Relaxed structures from a DFT study of the reaction H* + H* → H2(g) (recombinative desorption) at two neighbouring rebonded atoms at a step's foot (Ge-H and Ge-H) on H-covered Si(001)-2×1 with rebonded SB steps

They can include metastable forms and reference structures, such as a clean host or a free molecule. Learned potentials proposed many of the starting structures, and made any amorphous part.

A slab (Ge2H92Si202), relaxed in r2SCAN+rVV10 with the first 128 atoms held:
296
Lattice="15.3748 0 0 0 30.7495 0 0 0 22.5" pbc="T T F"
H 1.922 0.789 6
H 5.766 0.789 6
H 9.609 0.789 6
H 13.453 0.789 6
H 1.922 3.055 6
H 5.766 3.055 6
H 9.609 3.055 6
H 13.453 3.055 6
H 1.922 4.633 6
H 5.766 4.633 6
H 9.609 4.633 6
H 13.453 4.633 6
H 1.922 6.899 6
H 5.766 6.899 6
H 9.609 6.899 6
H 13.453 6.899 6
H 1.922 8.476 6
H 5.766 8.476 6
H 9.609 8.476 6
H 13.453 8.476 6
H 1.922 10.742 6
H 5.766 10.742 6
H 9.609 10.742 6
H 13.453 10.742 6
H 1.922 12.32 6
H 5.766 12.32 6
H 9.609 12.32 6
H 13.453 12.32 6
H 1.922 14.586 6
H 5.766 14.586 6
H 9.609 14.586 6
H 13.453 14.586 6
H 1.922 16.164 6
H 5.766 16.164 6
H 9.609 16.164 6
H 13.453 16.164 6
H 1.922 18.43 6
H 5.766 18.43 6
H 9.609 18.43 6
H 13.453 18.43 6
H 1.922 20.007 6
H 5.766 20.007 6
H 9.609 20.007 6
H 13.453 20.007 6
H 1.922 22.273 6
H 5.766 22.273 6
H 9.609 22.273 6
H 13.453 22.273 6
H 1.922 23.851 6
H 5.766 23.851 6
H 9.609 23.851 6
H 13.453 23.851 6
H 1.922 26.117 6
H 5.766 26.117 6
H 9.609 26.117 6
H 13.453 26.117 6
H 1.922 27.695 6
H 5.766 27.695 6
H 9.609 27.695 6
H 13.453 27.695 6
H 1.922 29.961 6
H 5.766 29.961 6
H 9.609 29.961 6
H 13.453 29.961 6
Si 1.922 1.922 6.968
Si 5.766 1.922 6.968
Si 9.609 1.922 6.968
Si 13.453 1.922 6.968
Si 1.922 5.766 6.968
Si 5.766 5.766 6.968
Si 9.609 5.766 6.968
Si 13.453 5.766 6.968
Si 1.922 9.609 6.968
Si 5.766 9.609 6.968
Si 9.609 9.609 6.968
Si 13.453 9.609 6.968
Si 1.922 13.453 6.968
Si 5.766 13.453 6.968
Si 9.609 13.453 6.968
Si 13.453 13.453 6.968
Si 1.922 17.297 6.968
Si 5.766 17.297 6.968
Si 9.609 17.297 6.968
Si 13.453 17.297 6.968
Si 1.922 21.14 6.968
Si 5.766 21.14 6.968
Si 9.609 21.14 6.968
Si 13.453 21.14 6.968
Si 1.922 24.984 6.968
Si 5.766 24.984 6.968
Si 9.609 24.984 6.968
Si 13.453 24.984 6.968
Si 1.922 28.828 6.968
Si 5.766 28.828 6.968
Si 9.609 28.828 6.968
Si 13.453 28.828 6.968
Si 0 1.922 8.327
Si 3.844 1.922 8.327
Si 7.687 1.922 8.327
Si 11.531 1.922 8.327
Si 0 5.766 8.327
Si 3.844 5.766 8.327
Si 7.687 5.766 8.327
Si 11.531 5.766 8.327
Si 0 9.609 8.327
Si 3.844 9.609 8.327
Si 7.687 9.609 8.327
Si 11.531 9.609 8.327
Si 0 13.453 8.327
Si 3.844 13.453 8.327
Si 7.687 13.453 8.327
Si 11.531 13.453 8.327
Si 0 17.297 8.327
Si 3.844 17.297 8.327
Si 7.687 17.297 8.327
Si 11.531 17.297 8.327
Si 0 21.14 8.327
Si 3.844 21.14 8.327
Si 7.687 21.14 8.327
Si 11.531 21.14 8.327
Si 0 24.984 8.327
Si 3.844 24.984 8.327
Si 7.687 24.984 8.327
Si 11.531 24.984 8.327
Si 0 28.828 8.327
Si 3.844 28.828 8.327
Si 7.687 28.828 8.327
Si 11.531 28.828 8.327
Si 0 3.843 9.63
Si 3.843 3.843 9.63
Si 7.687 3.843 9.63
Si 11.531 3.843 9.63
Si 3.864 11.528 9.615
Si 7.669 11.526 9.619
Si 11.55 11.526 9.619
Si 15.354 11.528 9.615
Si 3.863 26.911 9.615
Si 7.668 26.911 9.615
Si 11.551 26.911 9.615
Si 15.355 26.911 9.615
Si 3.869 15.381 9.669
Si 7.663 15.38 9.669
Si 11.556 15.38 9.67
Si 15.35 15.381 9.669
Si 3.876 19.219 9.71
Si 7.654 19.219 9.71
Si 11.564 19.219 9.71
Si 15.342 19.219 9.71
Si 3.868 23.057 9.668
Si 7.662 23.057 9.668
Si 11.556 23.057 9.668
Si 15.35 23.057 9.669
Si 0 7.716 9.792
Si 3.844 7.716 9.792
Si 7.683 7.717 9.793
Si 11.535 7.717 9.794
Si 3.846 30.719 9.794
Si 7.685 30.719 9.794
Si 11.533 30.719 9.794
Si 15.373 30.719 9.794
Si 1.922 3.843 10.944
Si 5.765 3.842 10.944
Si 9.609 3.841 10.944
Si 13.453 3.842 10.944
Si 1.922 11.498 10.867
Si 9.609 11.495 10.877
Si 1.922 26.94 10.869
Si 9.609 26.94 10.868
Si 5.765 11.579 10.961
Si 13.454 11.579 10.961
Si 1.922 15.381 10.953
Si 9.609 15.38 10.954
Si 1.922 19.219 11.006
Si 9.609 19.22 11.005
Si 1.922 23.056 10.953
Si 9.609 23.057 10.952
Si 5.765 26.857 10.957
Si 13.453 26.857 10.957
Si 5.765 15.428 11.073
Si 13.454 15.428 11.073
Si 5.765 23.01 11.072
Si 13.453 23.01 11.072
Si 9.609 7.749 11.23
Si 1.922 7.756 11.233
Si 5.761 7.772 11.243
Si 13.458 7.772 11.243
Si 5.765 19.22 11.173
Si 13.453 19.22 11.174
Si 1.922 30.679 11.234
Si 5.765 30.659 11.245
Si 9.609 30.679 11.234
Si 13.453 30.658 11.245
Si 1.922 13.394 12.16
Si 9.609 13.395 12.17
Si 1.922 25.043 12.161
Si 9.609 25.044 12.16
Si 5.765 13.471 12.342
Si 13.454 13.471 12.342
Si 1.922 17.269 12.304
Si 9.609 17.272 12.303
Si 1.922 21.168 12.304
Si 9.609 21.17 12.303
Si 5.766 24.967 12.338
Si 13.453 24.967 12.338
Si 1.922 2.009 12.428
Si 5.765 2.002 12.426
Si 9.609 2.008 12.429
Si 13.453 2.002 12.426
Si 1.922 5.676 12.429
Si 5.765 5.681 12.426
Si 9.609 5.673 12.428
Si 13.454 5.681 12.426
Si 1.922 9.848 12.52
Si 9.609 9.833 12.515
Si 1.922 28.588 12.525
Si 9.609 28.588 12.525
Si 5.734 9.871 12.552
Si 13.484 9.871 12.552
Si 5.765 17.274 12.555
Si 13.454 17.274 12.555
Si 5.765 21.166 12.555
Si 13.453 21.166 12.556
Si 5.765 28.558 12.559
Si 13.453 28.558 12.559
Si -0.001 2.637 13.641
Si 3.845 2.636 13.641
Si 7.686 2.637 13.642
Si 11.533 2.636 13.641
Si -0.001 5.047 13.642
Si 3.845 5.047 13.642
Si 7.685 5.047 13.641
Si 11.533 5.047 13.641
Si 0.065 13.133 13.568
Si 3.779 13.133 13.568
Si 7.749 13.164 13.576
Si 11.47 13.164 13.576
Si 0.063 25.303 13.567
Si 3.781 25.304 13.567
Si 7.75 25.305 13.566
Si 11.469 25.305 13.566
Si 0.036 10.634 13.736
Si 3.808 10.634 13.736
Si 0.024 27.802 13.736
Si 3.82 27.802 13.736
Si 7.711 27.803 13.736
Si 11.507 27.803 13.736
Ge 7.699 10.622 13.773
Ge 11.52 10.622 13.773
Si 0.116 17.181 13.804
Si 3.728 17.181 13.804
Si 7.803 17.193 13.803
Si 11.416 17.193 13.803
Si 0.116 21.257 13.804
Si 3.728 21.257 13.804
Si 7.803 21.262 13.802
Si 11.415 21.262 13.802
Si 0.712 15.068 14.901
Si 3.132 15.068 14.901
Si 8.399 15.09 14.91
Si 10.82 15.09 14.91
Si 0.712 23.37 14.9
Si 3.132 23.37 14.9
Si 8.399 23.374 14.9
Si 10.819 23.374 14.9
H 0 2.11 15.039
H 3.844 2.11 15.039
H 7.686 2.11 15.039
H 11.532 2.11 15.039
H -0.001 5.574 15.039
H 3.844 5.574 15.039
H 7.687 5.574 15.039
H 11.532 5.574 15.039
Si 0.715 19.219 14.98
Si 3.129 19.219 14.98
Si 8.402 19.228 14.98
Si 10.816 19.228 14.98
H 0.05 10.139 15.144
H 3.794 10.139 15.144
H 0.039 28.294 15.146
H 3.804 28.294 15.146
H 7.727 28.294 15.145
H 11.492 28.294 15.145
H 7.719 10.108 15.223
H 11.5 10.108 15.223
H 0.227 15.068 16.314
H 3.617 15.068 16.314
H 7.911 15.092 16.321
H 11.308 15.092 16.321
H 0.227 23.369 16.313
H 3.617 23.37 16.313
H 7.913 23.372 16.313
H 11.305 23.372 16.313
H 0.221 19.219 16.39
H 3.623 19.219 16.39
H 7.907 19.225 16.39
H 11.311 19.225 16.39

A slab (Ge2H90Si202), relaxed in r2SCAN+rVV10 with the first 128 atoms held:
294
Lattice="15.3748 0 0 0 30.7495 0 0 0 22.5" pbc="T T F"
H 1.922 0.789 6
H 5.766 0.789 6
H 9.609 0.789 6
H 13.453 0.789 6
H 1.922 3.055 6
H 5.766 3.055 6
H 9.609 3.055 6
H 13.453 3.055 6
H 1.922 4.633 6
H 5.766 4.633 6
H 9.609 4.633 6
H 13.453 4.633 6
H 1.922 6.899 6
H 5.766 6.899 6
H 9.609 6.899 6
H 13.453 6.899 6
H 1.922 8.476 6
H 5.766 8.476 6
H 9.609 8.476 6
H 13.453 8.476 6
H 1.922 10.742 6
H 5.766 10.742 6
H 9.609 10.742 6
H 13.453 10.742 6
H 1.922 12.32 6
H 5.766 12.32 6
H 9.609 12.32 6
H 13.453 12.32 6
H 1.922 14.586 6
H 5.766 14.586 6
H 9.609 14.586 6
H 13.453 14.586 6
H 1.922 16.164 6
H 5.766 16.164 6
H 9.609 16.164 6
H 13.453 16.164 6
H 1.922 18.43 6
H 5.766 18.43 6
H 9.609 18.43 6
H 13.453 18.43 6
H 1.922 20.007 6
H 5.766 20.007 6
H 9.609 20.007 6
H 13.453 20.007 6
H 1.922 22.273 6
H 5.766 22.273 6
H 9.609 22.273 6
H 13.453 22.273 6
H 1.922 23.851 6
H 5.766 23.851 6
H 9.609 23.851 6
H 13.453 23.851 6
H 1.922 26.117 6
H 5.766 26.117 6
H 9.609 26.117 6
H 13.453 26.117 6
H 1.922 27.695 6
H 5.766 27.695 6
H 9.609 27.695 6
H 13.453 27.695 6
H 1.922 29.961 6
H 5.766 29.961 6
H 9.609 29.961 6
H 13.453 29.961 6
Si 1.922 1.922 6.968
Si 5.766 1.922 6.968
Si 9.609 1.922 6.968
Si 13.453 1.922 6.968
Si 1.922 5.766 6.968
Si 5.766 5.766 6.968
Si 9.609 5.766 6.968
Si 13.453 5.766 6.968
Si 1.922 9.609 6.968
Si 5.766 9.609 6.968
Si 9.609 9.609 6.968
Si 13.453 9.609 6.968
Si 1.922 13.453 6.968
Si 5.766 13.453 6.968
Si 9.609 13.453 6.968
Si 13.453 13.453 6.968
Si 1.922 17.297 6.968
Si 5.766 17.297 6.968
Si 9.609 17.297 6.968
Si 13.453 17.297 6.968
Si 1.922 21.14 6.968
Si 5.766 21.14 6.968
Si 9.609 21.14 6.968
Si 13.453 21.14 6.968
Si 1.922 24.984 6.968
Si 5.766 24.984 6.968
Si 9.609 24.984 6.968
Si 13.453 24.984 6.968
Si 1.922 28.828 6.968
Si 5.766 28.828 6.968
Si 9.609 28.828 6.968
Si 13.453 28.828 6.968
Si 0 1.922 8.327
Si 3.844 1.922 8.327
Si 7.687 1.922 8.327
Si 11.531 1.922 8.327
Si 0 5.766 8.327
Si 3.844 5.766 8.327
Si 7.687 5.766 8.327
Si 11.531 5.766 8.327
Si 0 9.609 8.327
Si 3.844 9.609 8.327
Si 7.687 9.609 8.327
Si 11.531 9.609 8.327
Si 0 13.453 8.327
Si 3.844 13.453 8.327
Si 7.687 13.453 8.327
Si 11.531 13.453 8.327
Si 0 17.297 8.327
Si 3.844 17.297 8.327
Si 7.687 17.297 8.327
Si 11.531 17.297 8.327
Si 0 21.14 8.327
Si 3.844 21.14 8.327
Si 7.687 21.14 8.327
Si 11.531 21.14 8.327
Si 0 24.984 8.327
Si 3.844 24.984 8.327
Si 7.687 24.984 8.327
Si 11.531 24.984 8.327
Si 0 28.828 8.327
Si 3.844 28.828 8.327
Si 7.687 28.828 8.327
Si 11.531 28.828 8.327
Si 0 3.843 9.629
Si 3.843 3.843 9.629
Si 7.687 3.843 9.629
Si 11.531 3.843 9.629
Si 3.866 11.528 9.616
Si 7.674 11.524 9.626
Si 11.544 11.524 9.626
Si 15.352 11.528 9.616
Si 3.863 26.911 9.615
Si 7.668 26.911 9.615
Si 11.551 26.911 9.615
Si 15.355 26.911 9.615
Si 3.868 15.382 9.667
Si 7.662 15.381 9.669
Si 11.557 15.381 9.669
Si 15.351 15.382 9.667
Si 3.876 19.219 9.71
Si 7.654 19.219 9.71
Si 11.565 19.219 9.71
Si 15.342 19.219 9.71
Si 3.868 23.057 9.668
Si 7.662 23.057 9.668
Si 11.556 23.057 9.668
Si 15.35 23.057 9.668
Si 0.002 7.714 9.789
Si 3.842 7.714 9.789
Si 7.682 7.715 9.791
Si 11.536 7.715 9.791
Si 3.846 30.719 9.794
Si 7.685 30.719 9.794
Si 11.533 30.719 9.794
Si 15.373 30.719 9.794
Si 1.922 3.842 10.944
Si 5.765 3.841 10.944
Si 9.609 3.838 10.943
Si 13.453 3.841 10.944
Si 1.922 11.498 10.864
Si 9.609 11.493 10.906
Si 1.922 26.94 10.869
Si 9.609 26.941 10.868
Si 5.771 11.579 10.964
Si 13.447 11.579 10.964
Si 1.922 15.381 10.953
Si 9.609 15.387 10.954
Si 1.922 19.219 11.006
Si 9.609 19.224 11.003
Si 1.922 23.056 10.953
Si 9.609 23.06 10.951
Si 5.765 26.858 10.957
Si 13.453 26.858 10.957
Si 5.763 15.431 11.073
Si 13.455 15.431 11.072
Si 5.765 23.011 11.072
Si 13.453 23.011 11.072
Si 9.609 7.741 11.225
Si 1.922 7.755 11.231
Si 5.758 7.768 11.236
Si 13.46 7.768 11.236
Si 5.765 19.222 11.173
Si 13.454 19.222 11.173
Si 1.922 30.679 11.234
Si 5.765 30.659 11.244
Si 9.609 30.679 11.234
Si 13.453 30.659 11.244
Si 1.922 13.393 12.158
Si 9.609 13.408 12.177
Si 1.922 25.043 12.161
Si 9.609 25.046 12.16
Si 5.76 13.475 12.342
Si 13.458 13.475 12.342
Si 1.922 17.269 12.304
Si 9.609 17.278 12.302
Si 1.922 21.168 12.304
Si 9.609 21.174 12.302
Si 5.765 24.968 12.338
Si 13.453 24.968 12.338
Si 1.922 2.008 12.428
Si 5.765 2.002 12.426
Si 9.609 2.007 12.429
Si 13.453 2.001 12.426
Si 1.922 5.676 12.428
Si 5.764 5.68 12.424
Si 9.609 5.67 12.425
Si 13.455 5.68 12.424
Si 1.922 9.847 12.517
Si 9.609 9.8 12.535
Si 5.732 9.858 12.545
Si 13.486 9.858 12.545
Si 1.922 28.588 12.525
Si 9.609 28.589 12.524
Si 5.764 17.277 12.555
Si 13.454 17.277 12.555
Si 5.765 21.168 12.555
Si 13.454 21.168 12.555
Si 5.765 28.558 12.559
Si 13.453 28.558 12.559
Si -0.001 2.636 13.641
Si 3.845 2.637 13.641
Si 7.685 2.637 13.641
Si 11.533 2.637 13.641
Si -0.001 5.047 13.641
Si 3.845 5.047 13.641
Si 7.685 5.048 13.64
Si 11.533 5.048 13.64
Si 0.066 13.13 13.567
Si 3.778 13.13 13.568
Si 7.746 13.196 13.575
Si 11.472 13.196 13.575
Si 0.063 25.304 13.567
Si 3.781 25.304 13.567
Si 7.75 25.308 13.566
Si 11.469 25.308 13.566
Si 0.035 10.629 13.729
Si 3.809 10.628 13.73
Si 0.024 27.802 13.736
Si 3.82 27.802 13.736
Si 7.711 27.805 13.735
Si 11.507 27.805 13.735
Ge 7.692 10.623 13.774
Ge 11.526 10.623 13.773
Si 0.116 17.181 13.804
Si 3.728 17.181 13.804
Si 7.802 17.206 13.802
Si 11.416 17.206 13.802
Si 0.116 21.257 13.804
Si 3.728 21.257 13.804
Si 7.803 21.269 13.801
Si 11.416 21.269 13.801
Si 0.712 15.066 14.9
Si 3.132 15.066 14.9
Si 8.399 15.112 14.913
Si 10.819 15.112 14.913
Si 0.712 23.37 14.9
Si 3.132 23.37 14.901
Si 8.399 23.378 14.9
Si 10.82 23.378 14.9
H 0 2.11 15.039
H 3.844 2.11 15.039
H 7.686 2.111 15.039
H 11.533 2.112 15.039
H -0.001 5.574 15.039
H 3.845 5.574 15.039
H 7.687 5.575 15.037
H 11.531 5.576 15.037
Si 0.715 19.219 14.98
Si 3.129 19.219 14.98
Si 8.402 19.238 14.98
Si 10.817 19.238 14.98
H 0.048 10.135 15.137
H 3.796 10.135 15.138
H 0.039 28.294 15.146
H 3.804 28.294 15.146
H 7.727 28.296 15.145
H 11.492 28.296 15.145
H 0.227 15.067 16.313
H 3.617 15.067 16.313
H 7.908 15.11 16.324
H 11.311 15.11 16.323
H 0.227 23.37 16.314
H 3.617 23.37 16.314
H 7.914 23.375 16.313
H 11.305 23.375 16.313
H 0.221 19.22 16.39
H 3.622 19.219 16.39
H 7.906 19.233 16.39
H 11.312 19.233 16.39

A slab (Ge2H90Si202), relaxed in r2SCAN+rVV10 with the first 128 atoms held:
294
Lattice="15.3748 0 0 0 30.7495 0 0 0 22.5" pbc="T T F"
H 1.922 0.789 6
H 5.766 0.789 6
H 9.609 0.789 6
H 13.453 0.789 6
H 1.922 3.055 6
H 5.766 3.055 6
H 9.609 3.055 6
H 13.453 3.055 6
H 1.922 4.633 6
H 5.766 4.633 6
H 9.609 4.633 6
H 13.453 4.633 6
H 1.922 6.899 6
H 5.766 6.899 6
H 9.609 6.899 6
H 13.453 6.899 6
H 1.922 8.476 6
H 5.766 8.476 6
H 9.609 8.476 6
H 13.453 8.476 6
H 1.922 10.742 6
H 5.766 10.742 6
H 9.609 10.742 6
H 13.453 10.742 6
H 1.922 12.32 6
H 5.766 12.32 6
H 9.609 12.32 6
H 13.453 12.32 6
H 1.922 14.586 6
H 5.766 14.586 6
H 9.609 14.586 6
H 13.453 14.586 6
H 1.922 16.164 6
H 5.766 16.164 6
H 9.609 16.164 6
H 13.453 16.164 6
H 1.922 18.43 6
H 5.766 18.43 6
H 9.609 18.43 6
H 13.453 18.43 6
H 1.922 20.007 6
H 5.766 20.007 6
H 9.609 20.007 6
H 13.453 20.007 6
H 1.922 22.273 6
H 5.766 22.273 6
H 9.609 22.273 6
H 13.453 22.273 6
H 1.922 23.851 6
H 5.766 23.851 6
H 9.609 23.851 6
H 13.453 23.851 6
H 1.922 26.117 6
H 5.766 26.117 6
H 9.609 26.117 6
H 13.453 26.117 6
H 1.922 27.695 6
H 5.766 27.695 6
H 9.609 27.695 6
H 13.453 27.695 6
H 1.922 29.961 6
H 5.766 29.961 6
H 9.609 29.961 6
H 13.453 29.961 6
Si 1.922 1.922 6.968
Si 5.766 1.922 6.968
Si 9.609 1.922 6.968
Si 13.453 1.922 6.968
Si 1.922 5.766 6.968
Si 5.766 5.766 6.968
Si 9.609 5.766 6.968
Si 13.453 5.766 6.968
Si 1.922 9.609 6.968
Si 5.766 9.609 6.968
Si 9.609 9.609 6.968
Si 13.453 9.609 6.968
Si 1.922 13.453 6.968
Si 5.766 13.453 6.968
Si 9.609 13.453 6.968
Si 13.453 13.453 6.968
Si 1.922 17.297 6.968
Si 5.766 17.297 6.968
Si 9.609 17.297 6.968
Si 13.453 17.297 6.968
Si 1.922 21.14 6.968
Si 5.766 21.14 6.968
Si 9.609 21.14 6.968
Si 13.453 21.14 6.968
Si 1.922 24.984 6.968
Si 5.766 24.984 6.968
Si 9.609 24.984 6.968
Si 13.453 24.984 6.968
Si 1.922 28.828 6.968
Si 5.766 28.828 6.968
Si 9.609 28.828 6.968
Si 13.453 28.828 6.968
Si 0 1.922 8.327
Si 3.844 1.922 8.327
Si 7.687 1.922 8.327
Si 11.531 1.922 8.327
Si 0 5.766 8.327
Si 3.844 5.766 8.327
Si 7.687 5.766 8.327
Si 11.531 5.766 8.327
Si 0 9.609 8.327
Si 3.844 9.609 8.327
Si 7.687 9.609 8.327
Si 11.531 9.609 8.327
Si 0 13.453 8.327
Si 3.844 13.453 8.327
Si 7.687 13.453 8.327
Si 11.531 13.453 8.327
Si 0 17.297 8.327
Si 3.844 17.297 8.327
Si 7.687 17.297 8.327
Si 11.531 17.297 8.327
Si 0 21.14 8.327
Si 3.844 21.14 8.327
Si 7.687 21.14 8.327
Si 11.531 21.14 8.327
Si 0 24.984 8.327
Si 3.844 24.984 8.327
Si 7.687 24.984 8.327
Si 11.531 24.984 8.327
Si 0 28.828 8.327
Si 3.844 28.828 8.327
Si 7.687 28.828 8.327
Si 11.531 28.828 8.327
Si 0.001 3.843 9.63
Si 3.844 3.844 9.629
Si 7.685 3.843 9.628
Si 11.53 3.843 9.63
Si 3.881 11.529 9.617
Si 7.668 11.52 9.634
Si 11.532 11.526 9.623
Si 15.367 11.525 9.615
Si 3.863 26.911 9.615
Si 7.668 26.911 9.615
Si 11.551 26.911 9.615
Si 15.355 26.911 9.615
Si 3.873 15.381 9.668
Si 7.657 15.383 9.67
Si 11.553 15.381 9.669
Si 15.355 15.383 9.667
Si 3.876 19.219 9.709
Si 7.652 19.22 9.709
Si 11.564 19.22 9.71
Si 15.343 19.219 9.711
Si 3.868 23.057 9.668
Si 7.662 23.057 9.668
Si 11.556 23.057 9.668
Si 15.35 23.057 9.669
Si 0.01 7.712 9.783
Si 3.849 7.715 9.792
Si 7.67 7.712 9.789
Si 11.526 7.715 9.788
Si 3.846 30.719 9.794
Si 7.685 30.719 9.794
Si 11.533 30.719 9.795
Si 15.373 30.719 9.795
Si 1.923 3.843 10.944
Si 5.765 3.845 10.945
Si 9.607 3.838 10.941
Si 13.453 3.838 10.942
Si 1.934 11.498 10.866
Si 9.614 11.5 10.928
Si 13.444 11.598 10.947
Si 1.922 26.94 10.869
Si 9.609 26.942 10.868
Si 5.773 11.569 10.98
Si 1.926 15.382 10.952
Si 9.605 15.39 10.953
Si 1.923 19.22 11.006
Si 9.608 19.226 11.002
Si 1.922 23.057 10.953
Si 9.609 23.061 10.95
Si 5.765 26.859 10.957
Si 13.453 26.859 10.957
Si 5.765 15.42 11.08
Si 13.456 15.445 11.064
Si 5.765 23.012 11.072
Si 13.453 23.012 11.072
Si 9.599 7.741 11.218
Si 13.46 7.747 11.213
Si 1.924 7.756 11.231
Si 5.764 19.221 11.172
Si 13.453 19.225 11.173
Si 1.922 30.679 11.234
Si 5.765 30.66 11.244
Si 9.609 30.679 11.234
Si 13.453 30.659 11.245
Si 5.756 7.796 11.252
Si 1.936 13.395 12.158
Si 9.562 13.423 12.191
Si 1.922 25.044 12.161
Si 9.609 25.047 12.16
Si 13.469 13.492 12.334
Si 1.924 17.27 12.303
Si 9.602 17.282 12.302
Si 1.922 21.169 12.303
Si 9.608 21.176 12.302
Si 5.765 24.969 12.337
Si 13.453 24.969 12.338
Si 1.923 2.01 12.428
Si 5.765 2.004 12.425
Si 9.607 2.008 12.429
Si 13.453 2.002 12.427
Si 1.924 5.677 12.427
Si 5.763 5.692 12.418
Si 9.603 5.671 12.422
Si 13.455 5.675 12.426
Si 5.789 13.468 12.353
Si 1.93 9.847 12.52
Si 13.514 9.834 12.514
Si 1.922 28.589 12.525
Si 9.609 28.591 12.524
Si 9.414 9.775 12.562
Si 5.808 9.879 12.578
Si 5.765 17.276 12.552
Si 13.455 17.282 12.558
Si 5.765 21.168 12.554
Si 13.453 21.17 12.556
Si 5.765 28.56 12.558
Si 13.453 28.559 12.559
Ge 11.447 10.71 13.389
Si 11.465 13.259 13.543
Si -0.001 2.637 13.641
Si 3.846 2.64 13.641
Si 7.683 2.64 13.641
Si 11.531 2.639 13.639
Si 0.002 5.047 13.641
Si 3.848 5.051 13.639
Si 7.679 5.052 13.639
Si 11.528 5.051 13.636
Si 0.073 13.145 13.563
Si 3.793 13.123 13.565
Si 7.742 13.13 13.633
Si 0.063 25.304 13.567
Si 3.781 25.304 13.567
Si 7.749 25.31 13.566
Si 11.469 25.309 13.566
Si 0.038 10.65 13.725
Si 3.835 10.616 13.722
Si 0.024 27.803 13.736
Si 3.82 27.803 13.736
Si 7.711 27.807 13.735
Si 11.507 27.806 13.735
Si 0.119 17.184 13.804
Si 3.731 17.18 13.803
Si 7.798 17.208 13.805
Si 11.412 17.213 13.799
Si 0.116 21.259 13.804
Si 3.729 21.257 13.803
Si 7.802 21.272 13.801
Si 11.415 21.271 13.801
Ge 7.651 10.499 14.15
Si 0.721 15.074 14.902
Si 3.141 15.061 14.895
Si 8.369 15.103 14.9
Si 10.788 15.135 14.927
Si 0.712 23.371 14.901
Si 3.133 23.371 14.9
Si 8.398 23.381 14.9
Si 10.818 23.38 14.901
H -0.001 2.112 15.039
H 3.844 2.113 15.039
H 7.685 2.113 15.038
H 11.531 2.119 15.039
H 3.845 5.577 15.037
H 7.687 5.579 15.036
H 11.53 5.578 15.033
H 15.372 5.576 15.038
Si 0.717 19.222 14.981
Si 3.131 19.219 14.979
Si 8.397 19.241 14.979
Si 10.811 19.243 14.982
H 0.011 10.144 15.128
H 3.794 10.137 15.136
H 0.039 28.295 15.145
H 3.804 28.295 15.145
H 7.727 28.298 15.144
H 11.492 28.298 15.145
H 0.23 15.066 16.313
H 3.619 15.068 16.311
H 7.904 15.131 16.32
H 11.306 15.109 16.327
H 0.228 23.37 16.314
H 3.617 23.37 16.313
H 7.912 23.377 16.312
H 11.304 23.376 16.313
H 0.222 19.22 16.39
H 3.624 19.22 16.39
H 7.903 19.239 16.389
H 11.311 19.235 16.39
